Relaxed structures from a DFT study of interstitial O near the interface of amorphous SiO2 on amorphous InGaZnO4

They can include metastable forms and reference structures, such as a clean host or a free molecule. Learned potentials proposed many of the starting structures, and made any amorphous part.

A periodic cell (Ga20In20O151Si35Zn20), relaxed in HSE06:
246
Lattice="11 0 0 0 11 0 0 0 26.3236" pbc="T T T"
Si 9.335 10.107 0.045
O 7.645 10.016 0.151
O 9.803 0.584 0.288
O 6.743 1.942 0.406
Zn 8.886 2.171 0.49
Zn 0.469 5.863 0.547
O 1.592 7.544 0.51
O 4.668 3.812 0.554
Ga 6.293 0.198 0.704
O 2.191 2.538 0.696
O 2.176 10.486 0.799
In 5.43 5.851 0.931
O 9.567 6.114 0.964
O 6.692 7.503 1.095
O 10.027 9.112 1.145
In 8.661 7.663 1.859
Ga 0.974 8.785 1.899
Zn 3.039 3.913 1.952
O 9.104 3.274 2.055
O 1.092 4.785 2.145
In 1.95 1.053 2.178
O 6.068 10.829 2.464
O 4.339 5.462 2.675
Ga 10.718 3.659 2.796
O 2.745 8.522 2.848
Zn 4.644 9.448 2.762
O 10.994 7.555 3.066
O 0.779 10.32 3.1
O 6 2.889 3.163
O 0.466 2.061 3.264
Zn 7.863 2.54 3.275
O 3.165 2.562 3.408
O 3.532 10.988 3.359
O 8.191 8.624 3.63
Ga 5.578 4.557 3.807
Zn 0.836 5.96 3.828
Zn 3.692 7.047 3.757
O 7.028 5.687 3.855
Zn 7.446 10.383 3.85
In 5.043 1.267 4.034
O 8.576 0.956 4.157
Ga 2.252 9.913 4.167
O 5.161 8.274 4.295
O 10.329 4.627 4.386
In 10.663 0.672 4.606
Zn 6.869 7.467 4.801
In 9.97 8.21 4.761
O 2.401 6.241 4.936
Ga 2.558 2.253 5.141
O 6.188 10.959 5.245
In 8.411 5.017 5.318
O 1.748 0.611 5.408
O 4.76 4.66 5.445
O 7.238 3.313 5.548
O 2.618 9.082 5.719
O 10.554 9.897 5.677
O 8.585 7.017 5.808
O 4.232 1.916 5.933
O 1.798 3.669 6.027
Zn 5.154 9.397 6.01
O 0.192 7.089 6.129
In 7.984 1.508 6.247
O 10.163 1.978 6.208
Zn 10.877 3.775 6.193
Ga 3.102 5 6.246
Ga 1.92 7.578 6.493
Ga 5.559 3.563 6.777
O 6.184 7.937 7.012
O 8.39 10.658 7.108
O 9.459 4.819 7.228
In 2.072 10.551 7.274
O 3.116 6.472 7.41
Ga 10.004 6.639 7.491
O 6.15 1.913 7.589
Zn 10.139 9.771 7.578
O 4.241 10.174 7.571
Ga 4.575 0.979 7.726
O 6.511 4.903 7.748
O 3.868 3.989 7.777
Zn 5.224 6.491 8.057
Zn 10.48 1.733 8.214
Ga 7.412 8.585 8.187
O 1.579 8.653 8.187
O 7.447 10.517 8.187
O 8.572 2.222 8.344
O 9.205 8.162 8.251
O 0.35 0.02 8.404
O 2.827 1.313 8.357
Ga 2.524 3.103 8.638
Ga 7.911 3.99 8.616
O 0.674 3.29 8.811
O 0.346 6.179 8.771
Ga 7.011 1.254 9.306
In 2.235 7.019 9.415
O 4.377 7.568 9.51
Ga 10.756 4.694 9.646
O 5.15 0.614 9.677
In 4.801 9.545 9.796
O 8.909 4.937 9.878
O 6.831 8.725 9.932
O 6.827 3.081 9.952
Zn 0.938 9.665 9.986
O 3.33 3.089 10.392
Zn 5.175 3.841 10.578
O 3.197 5.734 10.736
O 6.1 5.674 10.748
O 2.885 10.09 10.734
O 10.302 10.296 10.82
O 7.728 0.579 10.892
In 3.151 1.094 10.94
In 8.379 9.552 11.042
O 1.33 8.04 11.138
O 0.436 4.956 11.342
Ga 7.883 5.724 11.283
Ga 4.681 6.686 11.327
O 9.775 2.47 11.409
Zn 2.281 4.289 11.571
O 8.886 7.202 11.731
Ga 10.579 0.855 11.796
In 7.766 2.488 11.843
O 1.284 1.55 11.914
O 4.723 8.437 12.081
O 5.667 2.552 12.266
In 0.141 6.877 12.379
Zn 10.443 3.838 12.621
O 7.724 4.481 12.651
In 2.674 8.88 12.745
O 3.586 1.163 13.027
O 7.584 9.426 12.969
O 4.536 5.621 13.131
O 9.928 0.019 13.381
O 2.174 6.838 13.437
O 5.906 0.144 13.546
Si 5.098 1.551 13.475
O 2.385 4.148 13.504
Ga 5.745 9.15 13.54
Zn 8.502 7.805 13.619
O 10.237 5.494 13.688
O 10.392 8.369 13.686
O 1.366 10.122 13.763
Zn 7.888 0.144 13.857
In 6.022 4.238 13.933
Si 3.088 5.58 13.937
In 1.871 2.032 13.954
O 8.214 2.035 14.054
O 10.834 2.659 14.12
Si 10.827 9.861 14.129
O 6.597 7.685 14.453
O 4.087 9.214 14.517
O 5.181 2.53 14.725
Si 9.47 2.516 14.986
Si 9.764 5.426 15.224
O 8.651 6.617 15.444
O 3.391 5.634 15.524
O 9.1 3.994 15.552
O 6.38 5.254 15.608
Si 7 6.695 15.678
O 10.344 10.005 15.69
O 2.127 1.961 15.924
Si 4.076 9.683 16.08
O 9.755 1.529 16.226
O 0.041 5.671 16.157
O 5.394 10.607 16.244
O 7.897 10.786 16.449
O 2.759 10.482 16.524
Si 9.511 10.992 16.651
Si 3.584 5.113 17.042
Si 2.473 0.978 17.116
O 4.383 3.733 17.075
O 6.684 7.366 17.106
O 4.276 8.458 17.096
Si 6.508 0.193 17.232
O 6.303 1.786 17.404
O 2.092 4.948 17.672
Si 0.58 5.511 17.655
Si 4.948 2.519 17.945
Si 5.277 7.488 17.902
O 3.779 1.406 17.994
O 4.45 6.112 17.985
O 1.262 0.916 18.184
O 9.923 10.744 18.18
O 0.554 7.002 18.288
O 10.585 4.546 18.492
O 6.463 10.519 18.7
Si 10.928 0.699 19.03
O 10.095 2.062 19.274
O 5.736 8.081 19.346
O 5.332 3.075 19.423
O 2.589 8.13 19.587
Si 1.154 7.392 19.72
Si 10.343 3.571 19.752
Si 5.865 9.616 19.89
O 4.339 9.977 20.311
O 0.292 0.031 20.444
O 3.118 3.995 20.473
O 0.168 8.4 20.505
O 1.363 6.039 20.56
O 0.651 3.534 20.686
Si 4.702 3.844 20.676
O 9.098 4.094 20.663
O 5.259 5.359 20.847
Si 3.33 8.84 20.846
Si 1.772 4.587 21.103
O 6.725 9.819 21.23
Si 0.618 9.731 21.324
O 4.047 7.669 21.717
O 2.187 9.593 21.702
O 4.988 3.016 22.029
Si 5.013 6.417 22.042
Si 8.826 3.978 22.251
O 6.474 6.973 22.39
O 7.563 3.029 22.533
O 1.907 4.758 22.697
O 10.836 9.828 22.711
O 8.895 8.052 22.788
Si 6.768 10.384 22.763
O 6.089 0.845 22.896
Si 6.131 2.443 23.004
O 10.18 3.47 22.967
O 8.535 5.429 22.953
O 8.35 10.618 23.067
Si 7.855 6.892 23.176
O 4.37 5.587 23.302
Si 9.434 9.473 23.376
O 6.12 9.366 23.808
Si 2.928 5.095 23.886
O 5.806 2.92 24.52
Si 10.583 3.513 24.536
O 2.393 6.381 24.73
O 0.743 2.425 24.807
O 2.987 3.731 24.769
O 7.593 6.934 24.784
O 9.674 9.381 24.961
O 2.979 0.959 25.078
O 10.903 4.998 25.138
O 2.86 9.125 25.055
O 9.139 3.251 25.266
Si 2.254 2.408 25.404
In 8.715 5.321 25.637
In 6.218 8.485 25.61
Si 2.788 7.622 25.698
Si 3.185 10.524 25.858
Si 5.971 3.261 26.09
O 4.339 7.325 26.176
O 6.896 4.598 26.32
O 4.791 10.37 26.297

A periodic cell (Ga20In20O151Si35Zn20, charge -1, net moment 1 μB), relaxed in HSE06:
246
Lattice="11 0 0 0 11 0 0 0 26.3236" pbc="T T T"
O 7.648 9.945 0.143
Si 9.337 10.036 0.092
O 9.78 0.511 0.393
O 6.734 1.885 0.381
O 4.656 3.759 0.523
O 1.565 7.465 0.509
Zn 8.88 2.121 0.594
O 2.146 2.471 0.636
Zn 0.469 5.754 0.594
Ga 6.307 0.142 0.682
O 2.205 10.43 0.751
In 5.425 5.784 0.95
O 9.565 6.019 0.977
O 6.694 7.427 1.116
O 10.008 8.997 1.162
Zn 3.023 3.819 1.911
In 8.662 7.546 1.913
Ga 0.93 8.636 1.95
In 1.911 0.947 2.115
O 9.084 3.198 2.163
O 1.089 4.701 2.194
O 6.093 10.755 2.435
O 4.32 5.377 2.674
Zn 4.649 9.347 2.719
O 2.702 8.405 2.834
Ga 10.716 3.585 2.873
O 10.963 7.416 3.111
O 0.766 10.213 3.067
O 3.218 2.363 3.213
O 6.033 2.849 3.166
O 0.461 1.959 3.255
O 3.553 10.852 3.333
Zn 7.893 2.54 3.505
O 8.212 8.559 3.645
Ga 5.561 4.497 3.817
Zn 3.685 6.966 3.759
Zn 7.465 10.305 3.841
In 5.087 1.168 3.926
O 7.019 5.613 3.913
Zn 0.849 5.84 3.945
Ga 2.248 9.821 4.138
O 5.154 8.199 4.231
O 8.58 0.861 4.255
O 10.299 4.543 4.462
In 10.653 0.62 4.652
Zn 6.85 7.423 4.826
In 9.984 8.122 4.818
Ga 2.599 2.09 4.955
O 2.422 6.245 5.005
O 6.186 10.881 5.214
O 1.74 0.501 5.319
O 1.862 3.679 5.349
In 8.39 4.976 5.426
O 4.739 4.585 5.453
O 7.314 3.176 5.578
O 2.679 9.031 5.709
O 10.594 9.826 5.7
O 4.234 1.839 5.789
O 8.561 6.989 5.821
Zn 5.033 9.391 5.937
Zn 10.932 3.679 6.239
O 0.219 7.02 6.201
O 10.169 1.883 6.322
Ga 3.076 4.916 6.309
In 7.935 1.265 6.373
Ga 1.986 7.512 6.507
Ga 5.642 3.565 6.75
O 6.176 8.015 6.899
In 1.971 10.489 7.228
O 1.497 4.32 7.33
O 9.429 4.808 7.321
O 3.281 6.454 7.427
O 8.178 10.464 7.379
O 4.206 10.242 7.547
Ga 4.4 1.089 7.589
O 6.089 1.833 7.554
O 6.57 4.965 7.643
Ga 10.075 6.595 7.611
Zn 10.024 9.785 7.566
O 4.038 3.808 7.88
Ga 7.506 8.808 7.881
Zn 5.268 6.67 8.03
O 2.63 1.361 8.058
O 1.624 8.585 8.157
O 9.203 8.099 8.275
Zn 10.343 1.653 8.362
O 8.434 2.241 8.4
O 0.292 10.924 8.438
Ga 2.267 3.074 8.58
Ga 7.95 4.078 8.582
O 0.355 6.117 8.929
O 0.455 3.013 9.233
Ga 6.731 1.538 9.358
In 2.27 6.999 9.415
O 4.336 7.705 9.533
O 6.818 9.191 9.562
In 4.713 9.695 9.648
O 4.946 0.791 9.665
Zn 4.83 4.185 9.787
Ga 10.74 4.603 9.783
O 6.601 3.336 9.908
O 8.906 4.877 9.97
Zn 0.902 9.705 10.014
O 3.128 3.073 10.291
O 6.232 6.057 10.529
O 3.435 5.622 10.581
O 2.832 10.182 10.748
O 7.597 0.778 10.79
In 8.301 9.786 10.854
O 10.268 10.419 10.868
In 3.163 1.174 11.059
O 1.353 8.049 11.116
Ga 7.888 5.835 11.247
Ga 4.764 6.785 11.303
O 0.496 4.991 11.436
O 9.715 2.524 11.561
Zn 2.342 4.327 11.555
O 8.964 7.253 11.69
In 7.689 2.684 11.789
Ga 10.583 0.938 11.896
O 1.284 1.603 12.056
O 4.72 8.512 12.1
O 5.697 2.509 12.37
In 0.1 6.923 12.366
O 7.611 4.624 12.626
Zn 10.495 3.875 12.711
In 2.679 8.926 12.727
O 7.544 9.536 12.769
O 3.607 1.158 13.13
O 4.545 5.737 13.1
O 2.169 6.881 13.415
O 9.934 0.057 13.457
O 2.454 4.195 13.494
Zn 8.487 7.951 13.488
Ga 5.744 9.228 13.536
Si 5.122 1.569 13.583
O 5.93 0.16 13.719
Zn 7.915 0.228 13.748
O 10.191 5.54 13.714
O 10.37 8.4 13.722
O 1.366 10.111 13.791
In 5.954 4.273 13.9
Si 3.107 5.652 13.92
In 1.903 2.115 14.034
O 8.215 2.103 14.078
O 10.851 2.712 14.225
Si 10.832 9.879 14.176
O 6.716 7.835 14.431
O 4.093 9.23 14.549
O 5.14 2.588 14.807
Si 9.451 2.558 15.037
Si 9.74 5.47 15.256
O 6.333 5.381 15.524
O 3.404 5.67 15.514
O 8.663 6.661 15.536
O 9.08 4.037 15.606
Si 7.023 6.785 15.651
O 10.373 10.03 15.743
O 2.123 2.047 16.006
Si 4.061 9.709 16.103
O 0.053 5.682 16.16
O 9.72 1.551 16.274
O 5.389 10.599 16.328
O 2.756 10.547 16.523
O 7.908 10.761 16.534
Si 9.513 0.007 16.69
Si 3.602 5.139 17.029
O 4.413 3.767 17.089
O 6.636 7.46 17.064
O 4.196 8.483 17.134
Si 2.486 1.026 17.158
Si 6.521 0.196 17.281
O 6.327 1.796 17.415
O 2.111 4.963 17.663
Si 0.597 5.519 17.65
Si 4.979 2.544 17.945
Si 5.25 7.529 17.89
O 3.803 1.44 18.025
O 4.459 6.135 17.984
O 1.294 0.94 18.246
O 9.956 10.753 18.215
O 0.576 7.01 18.293
O 10.612 4.554 18.504
O 6.462 10.565 18.771
Si 10.948 0.709 19.067
O 10.104 2.067 19.303
O 5.728 8.098 19.341
O 5.372 3.095 19.423
O 2.61 8.127 19.619
Si 1.17 7.394 19.726
Si 10.358 3.58 19.762
Si 5.872 9.616 19.923
O 4.353 9.972 20.377
O 0.309 0.038 20.483
O 3.133 3.996 20.455
O 0.181 8.403 20.508
O 1.371 6.037 20.563
O 0.663 3.534 20.699
Si 4.715 3.836 20.676
O 9.114 4.107 20.674
O 5.274 5.346 20.872
Si 3.344 8.825 20.887
Si 1.79 4.586 21.096
Si 0.627 9.724 21.345
O 6.748 9.768 21.26
O 2.193 9.572 21.737
O 4.06 7.646 21.751
O 4.976 2.978 22.017
Si 5.027 6.394 22.073
Si 8.823 3.952 22.255
O 6.491 6.946 22.42
O 7.548 3.008 22.503
O 1.929 4.75 22.687
O 10.84 9.806 22.727
O 8.913 8.02 22.828
Si 6.777 10.343 22.789
O 6.096 0.808 22.888
Si 6.126 2.407 22.989
O 10.152 3.409 22.984
O 8.544 5.394 22.983
O 8.356 10.585 23.104
Si 7.87 6.861 23.21
O 4.389 5.551 23.325
Si 9.449 9.447 23.411
O 6.13 9.325 23.832
Si 2.944 5.042 23.891
O 5.81 2.887 24.502
Si 10.575 3.419 24.551
O 0.747 2.327 24.738
O 2.992 3.65 24.724
O 2.404 6.305 24.756
O 7.608 6.888 24.815
O 3.004 0.89 25.026
O 2.872 9.044 25.041
O 9.716 9.368 24.988
O 10.911 4.9 25.158
O 9.152 3.148 25.315
Si 2.252 2.327 25.355
In 8.722 5.24 25.644
In 6.219 8.424 25.636
Si 2.78 7.556 25.72
Si 3.207 10.458 25.82
Si 5.969 3.206 26.078
O 4.331 7.27 26.21
O 6.895 4.54 26.316
O 4.812 10.303 26.266

A periodic cell (Ga20In20O151Si35Zn20, charge -1, net moment 1 μB), relaxed in HSE06:
246
Lattice="11 0 0 0 11 0 0 0 26.3236" pbc="T T T"
Si 9.313 10.092 0.057
O 9.72 0.588 0.245
O 7.627 9.967 0.161
O 6.728 1.918 0.437
O 4.681 3.811 0.546
O 1.574 7.495 0.523
Zn 0.463 5.784 0.614
Ga 6.294 0.174 0.711
Zn 8.934 2.199 0.704
O 2.309 2.476 0.66
O 2.222 10.417 0.766
O 9.568 6.117 0.946
In 5.428 5.811 0.959
O 6.685 7.46 1.119
O 10.01 9.11 1.165
In 8.661 7.641 1.871
Ga 0.953 8.709 1.943
Zn 2.999 3.865 1.968
In 2.003 0.962 2.126
O 9.011 3.337 2.243
O 1.057 4.711 2.209
O 0.093 1.711 2.513
O 6.032 10.77 2.457
O 4.293 5.41 2.687
Zn 4.622 9.366 2.753
Ga 10.708 3.579 2.944
O 2.713 8.439 2.866
O 10.942 7.5 3.081
O 0.78 10.231 3.129
O 5.947 2.849 3.219
O 3.105 2.462 3.377
O 3.522 10.894 3.355
Zn 7.819 2.564 3.501
O 8.15 8.591 3.632
Ga 5.514 4.52 3.824
Zn 3.627 6.977 3.796
Zn 7.409 10.355 3.831
O 6.959 5.639 3.936
Zn 0.765 5.918 3.899
In 4.968 1.225 4.046
O 8.547 0.894 4.218
Ga 2.236 9.855 4.207
O 5.114 8.211 4.292
O 0.621 2.623 4.378
O 10.22 4.721 4.468
In 10.641 0.674 4.6
Zn 6.826 7.444 4.82
In 9.926 8.183 4.78
O 2.373 6.099 4.973
Ga 2.38 2.229 5.123
O 6.152 10.919 5.261
O 1.737 0.467 5.405
In 8.343 5.02 5.422
O 4.728 4.583 5.485
O 7.274 3.207 5.609
O 2.646 8.973 5.734
O 10.452 9.896 5.679
O 8.529 7.037 5.845
O 4.107 1.88 5.885
Zn 5.041 9.332 5.992
Zn 10.814 3.611 6.137
O 0.158 7.076 6.14
In 7.897 1.262 6.35
Ga 3.128 4.968 6.343
O 10.018 1.82 6.37
O 1.857 3.564 6.466
Ga 1.879 7.519 6.547
Ga 5.648 3.58 6.779
O 6.186 7.985 7.005
O 9.438 4.811 7.295
In 1.982 10.488 7.277
O 2.99 6.386 7.485
Ga 10.013 6.642 7.546
O 8.116 10.542 7.494
Ga 4.439 1.03 7.606
O 6.081 1.867 7.577
Zn 9.992 9.878 7.557
O 4.227 10.195 7.563
O 6.604 4.967 7.681
O 4.023 3.891 7.935
Ga 7.513 8.857 7.906
O 1.584 8.629 8.21
O 2.706 1.258 8.253
O 9.211 8.153 8.275
Zn 10.33 1.683 8.353
Ga 2.333 3.039 8.413
Zn 5.68 6.656 8.416
O 8.433 2.252 8.481
O 0.279 10.977 8.456
Ga 7.97 4.063 8.598
O 0.358 6.166 8.817
O 0.521 3.211 8.876
Ga 6.772 1.522 9.385
In 2.278 6.988 9.43
O 4.333 7.672 9.529
O 6.823 9.13 9.616
O 5.011 0.747 9.68
Ga 10.768 4.678 9.685
In 4.731 9.66 9.682
Zn 4.783 4.088 9.837
O 6.588 3.342 9.931
O 8.934 4.903 9.951
Zn 0.88 9.657 9.98
O 3.077 3.055 10.246
O 6.292 6.176 10.45
O 3.478 5.59 10.6
O 2.84 10.139 10.747
O 7.626 0.761 10.838
In 8.313 9.748 10.882
O 10.278 10.368 10.879
In 3.118 1.146 10.954
O 1.363 8.021 11.115
Ga 7.924 5.859 11.229
Ga 4.773 6.763 11.326
O 0.51 4.995 11.357
O 9.75 2.519 11.482
Zn 2.342 4.299 11.528
O 8.986 7.273 11.697
In 7.723 2.695 11.786
Ga 10.573 0.911 11.87
O 1.27 1.592 12.004
O 4.735 8.499 12.09
O 5.725 2.533 12.371
In 0.118 6.918 12.367
Zn 10.552 3.853 12.645
O 7.596 4.653 12.588
In 2.685 8.937 12.714
O 7.556 9.513 12.803
O 3.607 1.157 13.039
O 4.568 5.727 13.092
O 9.93 0.056 13.445
O 2.189 6.876 13.401
Si 5.107 1.56 13.538
O 2.455 4.187 13.466
Zn 8.503 7.936 13.522
Ga 5.748 9.217 13.531
O 5.919 0.155 13.678
Zn 7.902 0.234 13.723
O 10.237 5.509 13.684
O 10.393 8.396 13.725
O 1.369 10.132 13.775
In 5.956 4.239 13.894
Si 3.117 5.638 13.901
In 1.918 2.076 13.989
O 8.227 2.114 14.028
O 10.866 2.699 14.175
Si 10.837 9.884 14.166
O 6.686 7.803 14.425
O 4.087 9.235 14.529
O 5.092 2.56 14.781
Si 9.469 2.553 14.992
Si 9.758 5.456 15.22
O 6.354 5.336 15.517
O 3.414 5.649 15.494
O 8.666 6.647 15.46
O 9.092 4.027 15.565
Si 7.021 6.752 15.63
O 10.378 10.032 15.732
O 2.117 2.007 15.965
Si 4.066 9.702 16.088
O 9.722 1.553 16.234
O 0.041 5.678 16.16
O 5.389 10.604 16.299
O 2.756 10.52 16.526
O 7.906 10.772 16.5
Si 9.511 0.014 16.669
Si 3.6 5.13 17.017
Si 2.479 1.008 17.139
O 4.408 3.758 17.083
O 6.661 7.412 17.057
O 4.23 8.468 17.102
Si 6.519 0.198 17.256
O 6.319 1.796 17.401
O 2.107 4.959 17.645
Si 0.59 5.512 17.651
Si 4.969 2.534 17.942
Si 5.269 7.511 17.875
O 3.792 1.431 18.007
O 4.458 6.128 17.968
O 1.282 0.938 18.223
O 9.938 10.768 18.198
O 0.571 7.004 18.289
O 10.614 4.548 18.517
O 6.467 10.556 18.74
Si 10.942 0.707 19.057
O 10.107 2.068 19.31
O 5.742 8.094 19.32
O 5.362 3.077 19.423
O 2.608 8.125 19.6
Si 1.174 7.384 19.721
Si 10.364 3.577 19.782
Si 5.873 9.616 19.899
O 4.35 9.972 20.335
O 0.303 0.019 20.464
O 3.136 3.966 20.473
O 1.391 6.023 20.545
O 0.186 8.386 20.513
O 0.669 3.527 20.717
Si 4.721 3.827 20.681
O 9.132 4.102 20.71
O 5.262 5.347 20.849
Si 3.347 8.829 20.863
Si 1.8 4.578 21.107
O 6.739 9.783 21.239
Si 0.629 9.715 21.34
O 4.073 7.657 21.726
O 2.199 9.575 21.718
O 5.01 2.995 22.031
Si 5.035 6.401 22.052
Si 8.847 3.951 22.296
O 6.506 6.938 22.382
O 7.576 3.003 22.54
O 1.938 4.77 22.693
O 10.847 9.8 22.725
O 8.917 8.017 22.808
Si 6.78 10.35 22.773
O 6.102 0.814 22.893
Si 6.146 2.413 23.015
O 10.173 3.416 23.036
O 8.551 5.397 23.012
O 8.363 10.586 23.067
Si 7.867 6.869 23.205
O 4.399 5.572 23.313
Si 9.445 9.444 23.395
O 6.14 9.322 23.81
Si 2.961 5.057 23.893
O 5.826 2.884 24.529
Si 10.596 3.452 24.608
O 3.032 3.659 24.712
O 0.774 2.373 24.826
O 2.42 6.313 24.769
O 7.587 6.916 24.804
O 2.995 0.887 25.02
O 2.871 9.053 25.034
O 9.676 9.358 24.977
O 10.934 4.947 25.172
Si 2.303 2.347 25.377
O 9.179 3.199 25.383
In 8.727 5.285 25.643
In 6.205 8.457 25.635
Si 2.783 7.571 25.728
Si 3.21 10.462 25.817
Si 5.988 3.235 26.103
O 4.332 7.297 26.221
O 6.911 4.573 26.319
O 4.817 10.324 26.251

A periodic cell (Ga20In20O151Si35Zn20, charge -2), relaxed in HSE06:
246
Lattice="11 0 0 0 11 0 0 0 26.3236" pbc="T T T"
O 6.95 4.534 0.168
O 7.551 9.96 0.15
O 4.62 4.022 0.447
O 6.412 1.913 0.48
O 1.609 7.483 0.546
O 2.63 2.371 0.578
Zn 0.508 5.792 0.606
Ga 6.202 0.163 0.69
Zn 9.602 2.11 0.745
O 2.094 10.335 0.744
O 9.631 6.19 0.956
In 5.496 5.859 1.051
O 6.767 7.476 1.139
O 9.984 9.251 1.154
O 0.19 1.975 1.846
Zn 3.046 3.883 1.89
In 8.739 7.713 1.893
Ga 0.99 8.836 1.88
In 1.942 1.014 2.062
O 9.094 3.388 2.197
O 1.155 4.759 2.197
O 6.012 10.782 2.464
O 4.328 5.456 2.742
Zn 4.579 9.412 2.738
Ga 10.841 3.493 2.882
O 2.68 8.509 2.889
O 10.951 7.608 3.057
O 0.747 10.375 3.138
Zn 7.833 2.521 3.227
O 5.975 2.895 3.249
O 3.477 10.956 3.31
O 3.097 2.528 3.359
O 8.159 8.628 3.663
Zn 0.776 5.964 3.808
Zn 3.615 7.024 3.796
Zn 7.389 10.384 3.827
Ga 5.53 4.553 3.877
O 6.98 5.667 3.94
In 4.941 1.271 3.99
O 8.543 0.938 4.161
Ga 2.205 9.938 4.22
O 5.115 8.254 4.277
O 0.575 2.524 4.356
O 10.294 4.742 4.441
In 10.613 0.679 4.658
Zn 6.829 7.458 4.826
In 9.933 8.196 4.795
O 2.35 6.155 4.974
Ga 2.34 2.259 5.077
In 8.409 5.002 5.348
O 6.134 10.991 5.256
O 1.754 0.485 5.449
O 4.727 4.651 5.524
O 7.229 3.288 5.721
O 2.639 9.008 5.73
O 10.488 9.897 5.708
O 4.085 1.923 5.831
O 8.542 7.024 5.847
Zn 10.843 3.58 6.034
Zn 5.027 9.362 5.966
O 0.146 7.111 6.168
In 7.833 1.317 6.32
Ga 3.1 4.997 6.333
O 9.955 1.842 6.386
O 1.852 3.582 6.457
Ga 1.873 7.542 6.522
Ga 5.645 3.654 6.827
O 6.174 8.011 6.978
O 9.394 4.832 7.311
In 1.962 10.506 7.297
O 8.105 10.568 7.432
Ga 4.403 1.064 7.489
O 2.964 6.41 7.487
Ga 9.973 6.657 7.538
O 6.024 1.893 7.621
Zn 9.976 9.912 7.572
O 4.239 10.23 7.554
O 6.543 5.018 7.796
O 3.99 3.916 7.945
Ga 7.498 8.893 7.87
O 1.584 8.66 8.23
O 2.721 1.275 8.253
O 9.186 8.184 8.276
Zn 10.286 1.721 8.354
Ga 2.318 3.051 8.412
Zn 5.669 6.706 8.431
O 0.258 0.017 8.471
O 8.388 2.272 8.507
Ga 7.971 4.095 8.584
O 0.323 6.198 8.834
O 0.511 3.222 8.887
Ga 6.719 1.548 9.415
In 2.262 7 9.426
O 4.322 7.699 9.536
O 6.809 9.164 9.58
Ga 10.758 4.694 9.683
In 4.712 9.69 9.665
O 5 0.743 9.793
Zn 4.766 4.11 9.826
O 6.56 3.361 9.972
O 8.924 4.885 9.983
Zn 0.88 9.669 9.984
O 3.062 3.067 10.256
O 6.299 6.23 10.493
O 3.471 5.611 10.608
O 7.63 0.78 10.848
In 8.3 9.768 10.844
O 2.811 10.149 10.759
O 10.272 10.361 10.888
In 3.141 1.157 10.967
O 1.358 8.02 11.128
Ga 7.922 5.863 11.247
Ga 4.764 6.777 11.339
O 0.507 4.994 11.364
O 9.756 2.515 11.502
Zn 2.339 4.309 11.535
O 9.001 7.265 11.705
In 7.726 2.724 11.774
Ga 10.58 0.907 11.872
O 1.276 1.585 12.024
O 4.719 8.503 12.11
O 5.741 2.535 12.413
In 0.113 6.91 12.371
O 7.597 4.663 12.613
Zn 10.565 3.845 12.657
In 2.673 8.941 12.707
O 7.539 9.513 12.765
O 3.611 1.159 13.065
O 4.561 5.725 13.107
O 9.931 0.051 13.449
O 2.182 6.875 13.417
O 2.449 4.186 13.479
Zn 8.501 7.956 13.502
Ga 5.745 9.221 13.537
Si 5.111 1.559 13.568
O 5.923 0.153 13.705
Zn 7.903 0.245 13.655
O 10.238 5.498 13.697
O 10.388 8.39 13.736
O 1.368 10.125 13.794
In 5.953 4.237 13.906
Si 3.111 5.638 13.913
In 1.919 2.071 14.008
O 8.228 2.107 14.035
O 10.866 2.693 14.197
Si 10.833 9.879 14.174
O 6.716 7.825 14.441
O 4.091 9.226 14.542
O 5.083 2.56 14.81
Si 9.465 2.539 15.004
Si 9.758 5.439 15.232
O 6.347 5.354 15.52
O 3.409 5.651 15.508
O 8.677 6.634 15.492
O 9.084 4.014 15.578
Si 7.036 6.759 15.641
O 10.372 10.024 15.738
O 2.08 1.983 15.993
Si 4.069 9.691 16.098
O 0.051 5.639 16.167
O 9.711 1.538 16.25
O 5.389 10.592 16.317
O 2.757 10.505 16.535
O 7.905 10.748 16.547
Si 9.508 10.998 16.684
Si 3.608 5.133 17.027
O 4.412 3.758 17.087
O 6.669 7.418 17.07
O 4.23 8.457 17.113
Si 2.475 0.986 17.157
Si 6.516 0.192 17.275
O 6.323 1.793 17.393
O 2.12 4.956 17.664
Si 0.593 5.477 17.659
Si 4.973 2.528 17.936
Si 5.278 7.512 17.887
O 3.797 1.425 18.002
O 4.472 6.125 17.978
O 9.956 10.73 18.204
O 1.308 0.882 18.274
O 0.533 6.966 18.303
O 10.636 4.486 18.515
O 6.437 10.576 18.769
Si 10.954 0.649 19.086
O 10.131 2.016 19.329
O 5.741 8.106 19.331
O 5.369 3.059 19.416
O 2.569 8.111 19.59
Si 1.153 7.34 19.729
Si 10.397 3.526 19.791
Si 5.833 9.63 19.918
O 4.294 9.96 20.318
O 1.417 5.971 20.522
O 0.161 8.316 20.547
O 0.275 10.947 20.496
O 3.168 3.915 20.552
O 0.708 3.479 20.718
Si 4.763 3.801 20.696
O 9.171 4.049 20.716
O 5.281 5.332 20.816
Si 3.315 8.801 20.857
Si 1.817 4.544 21.136
O 6.661 9.821 21.273
Si 0.598 9.645 21.38
O 4.064 7.628 21.69
O 2.172 9.518 21.741
O 5.117 2.97 22.025
Si 5.032 6.378 22.024
Si 8.893 3.883 22.305
O 6.488 6.92 22.381
O 7.678 2.861 22.532
O 1.914 4.795 22.717
O 8.889 7.908 22.75
O 10.817 9.706 22.767
Si 6.747 10.329 22.827
O 6.108 0.804 23.038
O 8.502 5.31 22.976
Si 6.219 2.408 23.06
O 10.24 3.419 23.051
O 8.345 10.489 23.071
Si 7.845 6.773 23.206
O 4.397 5.536 23.266
Si 9.396 9.315 23.388
O 6.089 9.284 23.832
Si 2.998 4.982 23.893
O 5.928 3.033 24.518
O 3.118 3.513 24.563
Si 10.648 3.493 24.628
O 7.562 6.814 24.802
O 2.912 0.743 24.937
O 0.818 2.41 24.897
O 2.51 6.178 24.874
O 2.848 8.958 25.014
O 9.533 9.108 24.971
O 10.974 4.995 25.165
Si 2.377 2.261 25.323
O 9.26 3.213 25.436
In 6.223 8.409 25.646
In 8.73 5.232 25.769
Si 2.822 7.502 25.763
Si 3.133 10.368 25.811
O 9.6 0.548 26.075
Si 5.938 3.293 26.129
O 4.374 7.311 26.275
Si 9.231 10.057 26.263
O 4.714 10.257 26.318
